Relaxed structures from a DFT study of N on O's site in amorphous In-Ga-Zn oxide (In:Ga:Zn = 1:1:2)

They can include metastable forms and reference structures, such as a clean host or a free molecule. Learned potentials proposed many of the starting structures, and made any amorphous part.

A periodic cell (Ga18In18NO89Zn36, charge +1), relaxed in r2SCAN:
162
Lattice="12.7258 0 0 0 12.7258 0 0 0 12.7258" pbc="T T T"
O 7.247 11.687 0.029
In 3.693 2.099 0.122
In 6.622 6.072 0.065
Zn 10.791 7.344 0.086
Zn 6.293 10.045 0.059
Ga 0.645 8.895 0.239
O 12.505 1.059 0.393
O 3.631 4.179 0.368
O 9.98 12.289 0.372
O 9.88 2.517 0.452
O 7.509 7.965 0.517
Zn 0.817 5.657 0.59
O 12.336 10.39 0.741
O 2.271 8.466 0.882
Ga 8.201 3.129 1.029
O 12.537 7.391 0.977
O 5.56 2.647 1.076
In 1.033 12.146 1.09
N 6.796 1.8 1.152
O 2.328 1.172 1.412
O 12.287 4.394 1.461
Zn 3.551 9.748 1.502
Zn 8.485 11.599 1.537
Zn 10.745 0.938 1.646
Zn 0.431 2.479 1.681
O 9.472 9.814 1.652
O 5.417 6.036 1.85
O 5.549 9.782 1.905
Ga 3.935 4.916 2.005
O 10.146 6.941 2.022
Ga 8.724 8.164 1.968
O 2.141 5.56 2.135
Zn 10.505 4.994 2.317
O 2.413 11.028 2.434
O 8.771 4.089 2.529
Zn 2.163 7.469 2.561
In 11.175 10.72 2.574
Zn 11.89 7.567 2.844
Zn 3.106 0.157 2.9
Zn 6.493 1.033 2.939
In 5.655 7.837 2.909
O 11.631 1.99 2.968
O 0 12.113 2.962
O 9.933 12.317 3.062
O 4.938 12.667 3.078
O 3.673 8.311 3.314
Ga 5.71 11.032 3.29
O 7.423 11.763 3.279
O 1.378 2.863 3.405
O 7.673 7.877 3.413
In 0.698 4.879 3.633
O 4.048 4.287 3.755
O 11.908 9.212 3.759
O 0.792 6.976 3.976
Ga 7.996 3.719 4.13
O 11.379 4.869 4.14
Zn 0.217 1.019 4.172
In 1.147 10.759 4.229
O 7.225 2.056 4.352
Ga 8.882 11.75 4.435
Zn 10.909 2.913 4.454
Ga 2.74 3.254 4.546
O 2.033 0.061 4.596
O 5.416 10.113 4.804
O 7.025 4.988 4.984
Zn 4.974 5.408 5.039
O 5.557 7.246 5.028
In 7.681 7.005 5.347
O 9.276 3.185 5.42
In 3.966 8.621 5.422
O 9.348 10.254 5.387
O 1.941 9.306 5.49
O 1.581 4.33 5.684
Zn 10.956 5.846 5.732
O 12.345 10.953 5.685
O 12.082 1.925 5.793
O 9.728 7.298 5.789
Ga 1.261 7.55 5.752
In 11.17 9.182 5.817
O 3.392 2.253 5.878
O 8.902 0.088 5.976
Ga 8.143 1.761 6.026
Ga 2.998 0.467 6.101
O 2.849 7.039 6.521
O 12.303 7.371 6.476
Zn 5.688 11.025 6.461
O 4.702 12.635 6.573
Zn 0.149 3.396 6.843
Zn 6.544 3.995 6.819
Zn 10.778 1.083 6.881
O 4.828 4.82 6.881
O 6.729 2.108 7.148
O 11.206 4.572 7.319
O 4.454 9.618 7.288
Zn 0.238 11.635 7.333
In 3.117 3.797 7.421
O 7.498 7.45 7.431
In 9.152 11.028 7.373
O 1.941 12.646 7.49
O 8.08 4.842 7.653
O 7.109 10.463 7.667
Zn 9.356 7.69 7.769
Ga 5.42 1.011 7.857
O 9.318 2.007 7.859
Zn 6.166 8.745 7.896
O 10.36 9.369 7.949
O 11.147 12.239 7.871
Ga 9.581 3.853 8.053
Zn 11.998 6.288 8.177
O 1.352 2.987 8.355
Zn 3.414 6.714 8.369
In 2.832 10.177 8.361
O 4.093 2.092 8.51
O 0.822 10.255 8.601
O 5.268 7.334 8.93
In 6.777 5.914 8.966
O 0.88 6.062 9.036
O 6.325 0.16 9.174
Zn 8.065 1.081 9.15
O 10.491 6.981 9.229
In 2.37 1.057 9.275
O 8.867 11.934 9.318
O 3.321 4.936 9.364
O 2.924 8.39 9.634
Zn 6.986 11.127 9.588
Ga 10.671 12.298 9.635
O 3.307 11.738 9.747
O 6.191 4.132 9.92
O 9.459 4.075 9.914
Zn 11.033 8.967 9.867
Zn 4.476 3.395 10.015
In 1.344 4.28 10.118
O 0.663 0.345 10.231
Zn 1.326 7.412 10.338
O 10.768 1.136 10.548
Ga 9.669 5.822 10.465
O 7.962 6.588 10.629
In 0.741 10.933 10.553
O 11.344 10.88 10.564
In 4.752 8.458 10.686
O 6.703 9.523 10.664
Zn 7.752 3.496 10.807
O 2.906 2.519 10.89
O 7.74 1.52 11.126
O 0.308 8.839 11.135
Ga 12.437 1.48 11.299
O 12.63 3.294 11.29
Zn 8.17 8.426 11.334
Ga 3.741 11.611 11.525
O 1.647 5.856 11.622
O 10.046 8.742 11.647
Zn 3.522 5.568 11.752
O 4.984 6.726 11.756
Zn 9.445 1.008 11.929
O 10.652 5.66 11.968
O 4.734 0.359 12.078
O 4.428 10.005 12.124
O 2.003 11.346 12.165
Ga 6.566 0.612 12.355
Zn 10.552 10.537 12.391
Zn 11.167 3.88 12.451
O 7.755 4.418 12.542

A periodic cell (Ga18In18NO89Zn36, charge +1), relaxed in HSE06:
162
Lattice="12.7258 0 0 0 12.7258 0 0 0 12.7258" pbc="T T T"
Zn 6.241 10.127 0.043
O 7.25 11.721 0.042
In 3.689 2.095 0.119
In 6.612 6.053 0.115
Zn 10.793 7.339 0.087
Ga 0.658 8.907 0.245
O 12.518 1.067 0.393
O 9.87 2.517 0.446
O 3.627 4.165 0.399
O 9.986 12.281 0.364
O 7.548 7.892 0.54
Zn 0.806 5.67 0.602
O 12.344 10.398 0.744
O 2.27 8.467 0.899
Ga 8.196 3.126 1.027
O 12.538 7.409 0.975
N 6.774 1.819 1.147
O 5.554 2.639 1.071
In 1.042 12.159 1.095
O 2.351 1.157 1.41
O 12.27 4.394 1.44
Zn 8.501 11.581 1.534
Zn 10.752 0.932 1.639
Zn 3.547 9.733 1.551
Zn 0.402 2.498 1.688
O 9.478 9.798 1.665
O 5.397 6.036 1.869
O 5.561 9.777 1.901
Ga 3.925 4.904 2.028
O 10.158 6.936 2.031
Ga 8.736 8.148 1.986
O 2.135 5.558 2.149
Zn 10.502 4.989 2.32
O 2.4 11.03 2.437
O 8.767 4.079 2.528
Zn 2.168 7.466 2.573
In 11.184 10.713 2.561
Zn 11.892 7.574 2.845
Zn 3.117 0.143 2.905
Zn 6.481 1.031 2.933
In 5.665 7.834 2.912
O 11.626 1.983 2.972
O 0.001 12.106 2.958
O 9.944 12.297 3.054
O 4.947 12.643 3.083
O 3.693 8.312 3.3
Ga 5.732 11.02 3.293
O 7.436 11.76 3.281
O 1.378 2.881 3.397
O 7.672 7.87 3.421
In 0.704 4.884 3.65
O 4.042 4.279 3.764
O 11.885 9.217 3.761
O 0.788 6.971 3.977
Ga 7.989 3.713 4.126
O 11.392 4.866 4.135
Zn 0.211 1.017 4.172
In 1.147 10.777 4.229
O 7.214 2.057 4.344
Ga 8.894 11.752 4.429
Zn 10.916 2.917 4.463
Ga 2.732 3.253 4.547
O 2.034 0.063 4.6
O 5.418 10.108 4.804
O 7.03 4.987 4.979
Zn 4.984 5.4 5.041
O 5.552 7.245 5.02
In 7.675 6.991 5.341
O 9.264 3.168 5.408
In 3.965 8.621 5.407
O 1.951 9.295 5.421
O 9.362 10.271 5.393
O 1.577 4.327 5.678
Zn 10.953 5.849 5.722
Ga 1.258 7.57 5.743
O 12.375 10.928 5.701
O 12.072 1.925 5.797
O 9.719 7.292 5.77
In 11.171 9.195 5.812
O 3.385 2.255 5.871
O 8.898 0.09 5.967
Ga 8.128 1.756 6.011
Ga 2.983 0.478 6.112
O 2.841 7.07 6.525
O 12.302 7.388 6.466
Zn 5.663 11.021 6.465
O 4.676 12.629 6.591
Zn 0.147 3.388 6.849
Zn 6.531 3.984 6.835
Zn 10.759 1.081 6.881
O 4.812 4.804 6.87
O 6.718 2.091 7.133
O 11.194 4.577 7.31
O 4.442 9.602 7.282
Zn 0.258 11.639 7.343
In 3.113 3.781 7.415
O 7.495 7.441 7.408
In 9.14 11.029 7.364
O 1.901 0.004 7.492
O 8.069 4.837 7.652
Zn 9.356 7.689 7.739
O 7.104 10.458 7.664
Ga 5.412 1.004 7.861
O 9.31 2.014 7.859
Zn 6.166 8.732 7.868
O 10.341 9.377 7.931
O 11.153 12.239 7.863
Ga 9.572 3.856 8.048
Zn 11.999 6.292 8.163
O 1.351 3.001 8.36
Zn 3.449 6.707 8.358
In 2.874 10.137 8.427
O 4.087 2.087 8.507
O 0.876 10.27 8.61
O 5.296 7.336 8.947
In 6.799 5.921 8.971
Zn 8.061 1.073 9.149
O 0.842 6.064 9.079
O 6.326 0.151 9.164
O 10.489 6.992 9.21
In 2.363 1.074 9.277
O 3.3 4.927 9.317
O 8.875 11.93 9.3
Zn 6.997 11.117 9.581
Ga 10.676 12.293 9.62
O 2.961 8.364 9.659
O 3.315 11.745 9.741
O 6.193 4.143 9.896
O 9.454 4.09 9.902
Zn 10.99 8.972 9.852
Zn 4.469 3.416 9.987
In 1.35 4.291 10.115
O 0.677 0.347 10.242
Ga 9.678 5.834 10.447
Zn 1.338 7.413 10.355
O 11.35 10.874 10.542
O 10.779 1.114 10.551
O 7.981 6.597 10.601
In 0.737 10.94 10.553
In 4.782 8.437 10.709
O 6.705 9.531 10.705
Zn 7.744 3.513 10.807
O 2.92 2.524 10.893
O 7.739 1.528 11.124
O 0.346 8.861 11.148
Ga 12.444 1.479 11.298
O 12.634 3.288 11.267
Zn 8.161 8.404 11.379
Ga 3.725 11.623 11.521
O 1.656 5.846 11.634
O 10.047 8.747 11.646
Zn 3.517 5.59 11.838
O 5.001 6.714 11.779
Zn 9.448 1.01 11.925
O 10.643 5.664 11.956
O 4.733 0.36 12.076
O 4.406 10.009 12.098
O 1.99 11.369 12.159
Ga 6.561 0.635 12.355
Zn 11.169 3.883 12.423
Zn 10.576 10.539 12.38
O 7.732 4.415 12.55

A periodic cell (Ga18In18NO89Zn36, net moment 1 μB), relaxed in r2SCAN:
162
Lattice="12.7258 0 0 0 12.7258 0 0 0 12.7258" pbc="T T T"
In 6.582 5.968 0.046
Zn 6.238 10.169 0.023
O 7.208 11.794 0.047
In 3.496 2.179 0.119
Zn 10.799 7.285 0.119
O 4.384 4.04 0.245
Ga 0.679 8.853 0.248
O 12.481 1.043 0.385
O 9.947 2.449 0.418
O 9.981 12.227 0.368
Zn 0.762 5.575 0.564
O 7.6 7.779 0.571
O 12.35 10.339 0.748
O 2.33 8.432 0.817
Ga 8.354 3.145 1.045
O 12.583 7.335 0.96
In 0.981 12.129 1.08
N 6.96 1.843 1.167
O 12.283 4.294 1.338
O 2.244 1.178 1.428
Zn 3.58 9.704 1.523
Zn 8.496 11.578 1.53
O 2.55 5.5 1.57
O 9.511 9.747 1.626
Zn 10.783 0.891 1.655
Zn 0.424 2.507 1.762
O 5.595 9.749 1.864
O 5.615 5.861 1.98
Ga 8.79 8.08 2
Ga 4.2 4.651 2.105
O 10.248 6.894 2.089
Zn 10.706 4.95 2.367
Zn 2.381 7.241 2.404
O 2.403 10.99 2.398
O 8.949 4.071 2.538
In 11.182 10.644 2.592
O 4.402 2.798 2.663
Zn 3.122 0.074 2.848
Zn 5.993 1.564 2.853
Zn 12.041 7.471 2.862
In 5.731 7.756 2.875
O 4.975 12.67 2.863
O 11.669 1.953 2.998
O 12.722 12.078 2.965
O 9.998 12.285 3.077
O 3.742 8.28 3.229
Ga 5.784 11.078 3.197
O 7.524 11.572 3.237
O 1.446 2.856 3.515
O 7.723 7.892 3.453
O 11.985 9.139 3.761
O 1.009 6.865 3.88
O 3.424 4.834 4.013
Ga 3.231 2.944 4.064
Ga 8.063 3.741 4.091
Zn 0.253 1.008 4.21
O 7.21 2.098 4.244
In 1.035 4.79 4.161
O 11.581 4.824 4.178
In 1.139 10.738 4.205
Ga 8.904 11.723 4.42
Zn 10.966 2.909 4.482
O 2.067 0.037 4.56
O 5.323 10.331 4.77
O 7.05 5.001 4.879
O 5.563 7.358 5.065
In 3.999 8.799 5.317
O 9.284 3.121 5.399
Zn 4.382 5.841 5.37
In 7.671 6.951 5.35
O 1.958 9.283 5.432
O 9.404 10.245 5.394
Zn 10.971 5.806 5.701
Ga 1.333 7.523 5.692
O 12.368 10.92 5.687
O 12.058 1.872 5.839
O 3.329 2.308 5.753
O 9.743 7.251 5.801
In 11.2 9.145 5.823
Ga 8.056 1.743 5.94
O 8.833 0.071 5.956
Ga 2.984 0.511 6.083
O 1.29 4.557 6.195
O 2.972 7.041 6.423
O 12.368 7.354 6.403
Zn 5.694 11.103 6.487
Zn 6.461 4.051 6.562
O 4.686 12.704 6.567
Zn 10.682 1.059 6.867
O 4.791 4.849 6.947
O 6.644 2.169 7.025
Zn 12.722 3.33 7.019
In 2.979 3.798 7.312
O 11.092 4.563 7.337
O 4.446 9.665 7.269
Zn 0.227 11.65 7.328
O 7.474 7.444 7.42
In 9.144 10.993 7.368
O 1.93 12.66 7.457
O 7.98 4.812 7.58
O 7.091 10.444 7.668
Zn 9.335 7.665 7.757
Ga 5.391 1.096 7.858
O 9.246 1.985 7.858
Zn 6.121 8.723 7.855
O 10.36 9.336 7.941
O 11.111 12.212 7.857
Ga 9.469 3.839 8.022
Zn 11.974 6.251 8.124
O 1.272 2.873 8.437
Zn 3.442 6.711 8.373
In 2.868 10.245 8.405
O 4.028 2.138 8.489
O 0.853 10.288 8.6
In 6.737 5.87 8.918
O 5.271 7.349 8.985
O 6.325 0.169 9.111
O 0.778 6.088 9.104
Zn 8.072 1.049 9.152
O 3.211 4.919 9.169
O 10.463 6.958 9.21
In 2.301 1.095 9.255
O 8.849 11.889 9.319
O 2.933 8.41 9.621
Zn 6.972 11.116 9.588
Ga 10.658 12.25 9.632
O 3.354 11.842 9.741
O 9.371 4.078 9.879
Zn 10.985 8.905 9.871
Zn 4.374 3.524 9.986
O 6.121 4.195 10.009
In 1.345 4.291 10.106
O 0.613 0.307 10.215
Ga 9.623 5.814 10.45
Zn 1.361 7.395 10.361
O 10.724 1.087 10.543
O 7.911 6.57 10.605
O 11.309 10.821 10.56
In 0.701 10.906 10.566
In 4.73 8.456 10.745
Zn 7.697 3.476 10.793
O 6.705 9.546 10.761
O 2.813 2.592 10.897
O 7.722 1.511 11.113
O 0.335 8.828 11.149
O 12.593 3.265 11.217
Ga 12.399 1.458 11.286
Zn 8.136 8.363 11.424
Ga 3.712 11.718 11.533
O 1.687 5.81 11.618
O 10.042 8.673 11.658
Zn 9.412 0.942 11.938
O 10.613 5.635 11.946
O 4.902 6.855 12
O 4.391 10.103 12.094
O 1.978 11.413 12.142
O 4.672 0.505 12.158
Ga 6.528 0.714 12.38
Zn 11.166 3.853 12.39
Zn 3.43 5.706 12.375
Zn 10.545 10.459 12.412
O 7.78 4.358 12.544

A periodic cell (Ga18In18NO89Zn36, net moment 1 μB), relaxed in HSE06:
162
Lattice="12.7258 0 0 0 12.7258 0 0 0 12.7258" pbc="T T T"
Zn 6.207 10.194 0.022
In 3.479 2.156 0.082
In 6.589 5.98 0.091
Zn 10.806 7.283 0.109
O 7.198 11.8 0.065
O 4.359 3.998 0.272
Ga 0.693 8.867 0.256
O 12.492 1.042 0.389
O 9.937 2.457 0.414
O 9.978 12.224 0.362
Zn 0.773 5.589 0.571
O 7.621 7.764 0.577
O 12.358 10.347 0.754
O 2.327 8.442 0.851
Ga 8.35 3.152 1.044
O 12.587 7.349 0.954
In 0.99 12.138 1.087
N 6.955 1.847 1.167
O 12.275 4.306 1.324
O 2.262 1.178 1.42
Zn 8.505 11.558 1.53
O 2.561 5.505 1.565
Zn 3.573 9.693 1.581
O 9.52 9.737 1.638
Zn 10.787 0.885 1.65
Zn 0.404 2.524 1.769
O 5.588 9.745 1.874
O 5.593 5.866 1.986
Ga 8.795 8.078 2.01
Ga 4.19 4.636 2.112
O 10.251 6.897 2.082
Zn 10.7 4.954 2.365
Zn 2.387 7.23 2.419
O 2.394 11.003 2.408
O 8.941 4.069 2.539
In 11.191 10.641 2.583
O 4.413 2.817 2.719
Zn 3.132 0.077 2.847
Zn 5.981 1.567 2.87
Zn 12.041 7.486 2.853
In 5.731 7.75 2.892
O 4.984 12.66 2.877
O 11.664 1.948 3.001
O 12.724 12.073 2.962
O 10.004 12.267 3.07
O 3.756 8.268 3.239
Ga 5.795 11.073 3.205
O 7.534 11.554 3.244
O 1.438 2.88 3.513
O 7.716 7.873 3.45
O 11.964 9.146 3.76
O 0.999 6.857 3.881
O 3.392 4.852 4.013
Ga 3.214 2.969 4.08
Ga 8.062 3.737 4.094
Zn 0.249 1.014 4.213
O 7.221 2.095 4.24
In 1.02 4.794 4.183
O 11.577 4.824 4.176
In 1.141 10.762 4.209
Ga 8.913 11.725 4.416
Zn 10.967 2.91 4.489
O 2.067 0.047 4.561
O 5.322 10.326 4.774
O 7.063 4.999 4.886
O 5.562 7.36 5.068
In 7.668 6.942 5.346
In 4.001 8.803 5.316
O 9.279 3.115 5.397
Zn 4.359 5.854 5.37
O 1.968 9.281 5.377
O 9.422 10.261 5.4
Zn 10.959 5.799 5.701
Ga 1.328 7.545 5.674
O 12.396 10.897 5.701
O 12.044 1.875 5.844
O 3.309 2.319 5.757
O 9.738 7.247 5.78
In 11.203 9.155 5.816
O 8.832 0.076 5.948
Ga 8.049 1.743 5.934
Ga 2.967 0.528 6.09
O 1.281 4.55 6.2
O 2.961 7.063 6.419
O 12.371 7.371 6.396
Zn 5.669 11.105 6.492
Zn 6.443 4.056 6.572
O 4.661 12.705 6.575
Zn 10.665 1.052 6.866
O 4.757 4.834 6.926
O 6.632 2.163 7.005
Zn 12.713 3.326 7.029
In 2.959 3.792 7.313
O 11.079 4.569 7.336
O 4.44 9.652 7.27
Zn 0.243 11.648 7.338
O 7.482 7.435 7.402
In 9.138 10.992 7.36
O 1.884 0.016 7.45
O 7.966 4.807 7.588
Zn 9.343 7.661 7.73
O 7.091 10.443 7.655
Zn 6.133 8.713 7.831
Ga 5.386 1.096 7.851
O 9.237 1.99 7.859
O 10.348 9.344 7.924
O 11.115 12.211 7.852
Ga 9.457 3.84 8.021
Zn 11.985 6.259 8.113
O 1.265 2.888 8.448
Zn 3.479 6.695 8.36
O 4.02 2.129 8.482
In 2.901 10.188 8.464
O 0.899 10.299 8.611
In 6.766 5.877 8.936
O 5.301 7.343 8.984
O 6.325 0.163 9.093
O 0.745 6.079 9.147
Zn 8.068 1.04 9.155
In 2.287 1.105 9.246
O 3.195 4.915 9.153
O 10.465 6.967 9.193
O 8.857 11.884 9.303
O 2.969 8.374 9.636
Zn 6.98 11.108 9.572
Ga 10.663 12.243 9.62
O 3.342 11.829 9.735
Zn 4.373 3.529 9.949
O 9.36 4.089 9.872
Zn 10.955 8.915 9.852
O 6.123 4.195 9.984
In 1.34 4.292 10.108
O 0.628 0.307 10.23
Ga 9.639 5.821 10.432
Zn 1.376 7.383 10.382
O 10.735 1.066 10.547
O 11.325 10.817 10.542
O 7.937 6.58 10.588
In 0.709 10.913 10.568
Zn 7.686 3.491 10.804
In 4.764 8.43 10.752
O 6.711 9.542 10.762
O 2.815 2.585 10.881
O 7.715 1.514 11.116
O 12.598 3.253 11.211
O 0.387 8.848 11.162
Ga 12.403 1.451 11.291
Zn 8.142 8.357 11.431
Ga 3.705 11.71 11.524
O 1.707 5.79 11.623
O 10.05 8.684 11.652
Zn 9.415 0.95 11.935
O 10.609 5.637 11.934
O 4.927 6.825 11.989
O 4.673 0.496 12.145
O 4.391 10.094 12.054
O 1.976 11.428 12.145
Ga 6.526 0.714 12.382
Zn 11.173 3.858 12.374
Zn 3.448 5.684 12.386
Zn 10.57 10.468 12.401
O 7.75 4.363 12.559

A periodic cell (Ga18In18NO89Zn36, charge -1), relaxed in r2SCAN:
162
Lattice="12.7258 0 0 0 12.7258 0 0 0 12.7258" pbc="T T T"
In 3.519 2.142 0.123
In 6.598 5.926 0.064
Zn 10.733 7.322 0.135
O 4.348 4.027 0.243
Zn 6.268 10.264 0.183
Ga 0.625 8.864 0.267
O 12.512 1.021 0.372
O 9.997 2.472 0.377
O 9.847 12.273 0.431
Zn 0.743 5.604 0.574
O 7.56 7.783 0.578
O 12.331 10.379 0.725
O 2.281 8.44 0.835
Ga 8.315 2.954 1.042
O 12.527 7.347 0.969
In 0.991 12.096 1.083
N 7.276 1.357 1.197
O 12.302 4.287 1.348
O 2.251 1.15 1.435
Zn 3.566 9.683 1.537
Zn 10.847 0.951 1.578
O 2.539 5.512 1.576
O 9.623 9.629 1.573
Zn 0.469 2.506 1.758
Zn 8.378 12.493 1.772
O 5.586 9.782 1.911
O 5.618 5.837 1.995
Ga 8.777 8.066 2.007
Ga 4.192 4.64 2.094
O 10.207 6.826 2.113
Zn 10.672 4.891 2.347
Zn 2.369 7.247 2.422
O 2.39 10.971 2.412
O 8.934 3.96 2.503
O 4.437 2.773 2.626
In 11.112 10.681 2.563
Zn 6.033 1.518 2.73
Zn 3.112 0.048 2.868
Zn 11.976 7.482 2.87
In 5.726 7.73 2.888
O 4.963 12.649 2.932
O 11.698 1.947 2.981
O 12.695 12.057 2.965
O 3.748 8.281 3.242
O 9.971 12.354 3.151
Ga 5.778 11.07 3.288
O 7.53 11.528 3.262
O 1.473 2.841 3.498
O 7.713 7.901 3.47
O 11.955 9.166 3.754
O 0.979 6.847 3.872
Ga 3.264 2.909 4.037
O 3.432 4.799 3.993
Ga 8.043 3.732 4.067
In 1.022 4.764 4.139
Zn 0.241 0.973 4.211
O 7.155 2.104 4.216
O 11.563 4.795 4.173
In 1.102 10.697 4.199
Zn 10.95 2.876 4.464
Ga 8.898 11.667 4.467
O 2.043 0 4.571
O 5.344 10.29 4.842
O 7.085 5.014 4.886
O 5.549 7.316 5.056
O 9.266 3.082 5.366
Zn 4.374 5.804 5.361
In 7.649 6.979 5.398
In 4.02 8.767 5.393
O 1.966 9.251 5.414
O 9.392 10.212 5.45
O 3.327 2.27 5.727
Zn 10.95 5.79 5.687
Ga 1.324 7.505 5.676
O 12.378 10.893 5.721
O 12.043 1.847 5.827
O 9.733 7.244 5.826
In 11.196 9.136 5.843
Ga 8.024 1.714 5.878
O 8.817 0.055 5.975
Ga 2.988 0.475 6.08
O 1.283 4.52 6.174
O 2.954 7.003 6.416
O 12.362 7.341 6.398
Zn 6.48 4.044 6.553
Zn 5.691 11.06 6.579
O 4.693 12.68 6.561
Zn 10.665 1.038 6.868
O 4.78 4.789 6.914
O 6.655 2.161 7.005
Zn 12.71 3.304 7.01
In 2.969 3.755 7.292
O 11.091 4.557 7.328
O 4.457 9.622 7.351
In 9.112 10.982 7.43
Zn 0.237 11.633 7.358
O 7.466 7.476 7.478
O 1.944 12.637 7.469
O 7.986 4.818 7.582
O 7.098 10.507 7.741
Ga 5.398 1.088 7.841
Zn 9.33 7.668 7.785
O 9.273 1.996 7.861
O 11.13 12.207 7.874
Ga 9.471 3.839 8.03
O 10.366 9.335 7.979
Zn 11.965 6.243 8.123
Zn 6.232 8.808 8.204
O 1.256 2.844 8.434
Zn 3.414 6.681 8.366
O 4.017 2.122 8.46
In 2.878 10.236 8.464
O 0.858 10.294 8.655
In 6.718 5.854 8.916
O 5.205 7.256 8.978
O 6.323 0.219 9.125
Zn 8.066 1.079 9.112
O 0.781 6.086 9.093
O 3.196 4.877 9.151
O 10.46 6.945 9.222
In 2.322 1.066 9.265
O 8.869 11.935 9.339
Ga 10.671 12.254 9.648
O 2.908 8.398 9.671
O 3.402 11.841 9.765
O 9.388 4.079 9.887
Zn 10.963 8.921 9.914
Zn 7.006 11.23 9.869
Zn 4.373 3.494 9.971
O 6.116 4.157 9.974
In 1.347 4.282 10.091
O 0.643 0.286 10.244
Zn 1.333 7.39 10.374
O 6.658 9.299 10.358
O 10.767 1.102 10.538
Ga 9.623 5.814 10.461
O 11.265 10.841 10.643
In 0.66 10.89 10.627
O 7.879 6.482 10.659
Zn 7.698 3.504 10.8
In 4.715 8.395 10.765
O 2.829 2.555 10.896
O 7.755 1.559 11.061
O 12.619 3.272 11.23
O 0.274 8.801 11.161
Ga 12.43 1.466 11.281
Zn 8.032 8.342 11.376
O 1.667 5.803 11.619
O 9.94 8.663 11.628
Ga 3.758 11.677 11.553
Zn 9.427 0.976 11.895
O 7.106 11.622 11.94
O 10.602 5.654 11.967
O 4.9 6.812 12.037
O 4.469 10.063 12.117
O 4.692 0.473 12.213
O 2.016 11.361 12.155
Ga 6.591 0.644 12.272
Zn 11.178 3.877 12.383
Zn 3.409 5.686 12.373
Zn 10.342 10.459 12.482
O 7.679 4.226 12.616

A periodic cell (Ga18In18NO89Zn36, charge -1), relaxed in HSE06:
162
Lattice="12.7258 0 0 0 12.7258 0 0 0 12.7258" pbc="T T T"
In 3.497 2.12 0.085
In 6.61 5.931 0.1
Zn 10.745 7.315 0.126
Zn 6.222 10.283 0.176
O 4.325 3.983 0.27
Ga 0.641 8.879 0.277
O 12.522 1.02 0.374
O 9.99 2.477 0.374
O 9.848 12.273 0.428
Zn 0.757 5.614 0.58
O 7.584 7.761 0.577
O 12.339 10.386 0.735
O 2.281 8.452 0.874
Ga 8.312 2.952 1.044
O 12.536 7.359 0.964
In 0.995 12.104 1.091
N 7.276 1.355 1.194
O 12.297 4.295 1.332
O 2.261 1.156 1.43
Zn 10.855 0.952 1.567
O 2.555 5.517 1.569
O 9.639 9.619 1.58
Zn 3.555 9.672 1.616
Zn 0.458 2.521 1.767
Zn 8.379 12.487 1.767
O 5.577 9.781 1.916
O 5.599 5.842 1.996
Ga 8.784 8.064 2.011
Ga 4.187 4.624 2.101
O 10.212 6.829 2.106
Zn 10.669 4.894 2.345
Zn 2.375 7.234 2.438
O 2.378 10.988 2.426
O 8.928 3.958 2.504
In 11.118 10.679 2.561
Zn 6.029 1.518 2.734
O 4.453 2.792 2.686
Zn 3.119 0.057 2.87
Zn 11.976 7.499 2.86
In 5.727 7.72 2.905
O 4.97 12.638 2.926
O 11.697 1.944 2.982
O 12.695 12.052 2.966
O 9.975 12.337 3.144
O 3.763 8.268 3.252
Ga 5.786 11.067 3.294
O 7.535 11.52 3.265
O 1.471 2.868 3.498
O 7.708 7.885 3.464
O 11.941 9.174 3.758
O 0.973 6.839 3.875
O 3.406 4.821 3.993
Ga 3.252 2.938 4.056
Ga 8.044 3.729 4.068
Zn 0.235 0.978 4.215
O 7.165 2.103 4.212
In 1.008 4.768 4.165
O 11.561 4.795 4.171
In 1.103 10.72 4.207
Zn 10.952 2.877 4.47
Ga 8.903 11.672 4.463
O 2.042 0.013 4.572
O 5.337 10.292 4.843
O 7.098 5.014 4.889
O 5.55 7.319 5.059
O 9.261 3.077 5.363
Zn 4.352 5.819 5.363
In 7.646 6.971 5.394
In 4.024 8.772 5.394
O 1.98 9.251 5.363
O 9.411 10.232 5.454
O 3.307 2.283 5.732
Zn 10.938 5.784 5.687
Ga 1.321 7.527 5.661
O 12.406 10.871 5.738
O 12.029 1.85 5.832
O 9.728 7.243 5.804
In 11.2 9.148 5.839
Ga 8.019 1.717 5.874
O 8.814 0.061 5.966
Ga 2.969 0.495 6.088
O 1.275 4.517 6.183
O 2.945 7.026 6.412
O 12.365 7.361 6.393
Zn 6.46 4.048 6.557
Zn 5.666 11.063 6.586
O 4.663 12.682 6.572
Zn 10.648 1.03 6.868
O 4.748 4.775 6.894
O 6.641 2.154 6.985
Zn 12.703 3.301 7.019
In 2.95 3.749 7.296
O 11.078 4.563 7.326
O 4.449 9.612 7.353
In 9.103 10.981 7.423
Zn 0.249 11.633 7.373
O 7.475 7.467 7.461
O 1.893 12.722 7.461
O 7.972 4.81 7.585
O 7.099 10.509 7.724
Ga 5.39 1.089 7.836
Zn 9.34 7.665 7.757
O 9.262 2 7.86
O 11.131 12.206 7.873
Ga 9.46 3.838 8.027
O 10.353 9.344 7.962
Zn 11.973 6.252 8.112
Zn 6.254 8.802 8.194
O 1.249 2.859 8.445
Zn 3.453 6.667 8.352
O 4.008 2.115 8.456
In 2.907 10.181 8.519
O 0.901 10.305 8.667
In 6.748 5.856 8.931
O 5.236 7.245 8.975
O 6.321 0.213 9.105
Zn 8.063 1.069 9.115
O 3.179 4.876 9.137
O 0.742 6.075 9.139
O 10.46 6.955 9.206
In 2.307 1.075 9.257
O 8.874 11.927 9.328
Ga 10.672 12.245 9.641
O 2.943 8.358 9.68
O 3.383 11.83 9.757
Zn 4.371 3.5 9.936
O 9.379 4.088 9.877
Zn 10.933 8.934 9.895
Zn 7.011 11.229 9.872
O 6.118 4.158 9.954
In 1.341 4.284 10.093
O 0.653 0.286 10.256
Ga 9.64 5.817 10.443
Zn 1.348 7.378 10.395
O 6.671 9.289 10.355
O 10.772 1.078 10.546
O 7.902 6.48 10.645
O 11.28 10.834 10.627
In 0.667 10.897 10.629
Zn 7.689 3.517 10.81
In 4.75 8.366 10.765
O 2.828 2.55 10.88
O 7.745 1.564 11.061
O 12.622 3.258 11.22
O 0.329 8.822 11.177
Ga 12.43 1.457 11.284
Zn 8.045 8.325 11.376
Ga 3.748 11.67 11.542
O 1.69 5.782 11.624
O 9.952 8.669 11.624
Zn 9.422 0.983 11.896
O 7.094 11.629 11.947
O 10.602 5.653 11.954
O 4.929 6.78 12.019
O 4.468 10.054 12.063
O 4.687 0.467 12.199
O 2.012 11.377 12.16
Ga 6.587 0.649 12.272
Zn 11.187 3.877 12.37
Zn 3.431 5.663 12.384
Zn 10.362 10.459 12.484
O 7.654 4.224 12.631
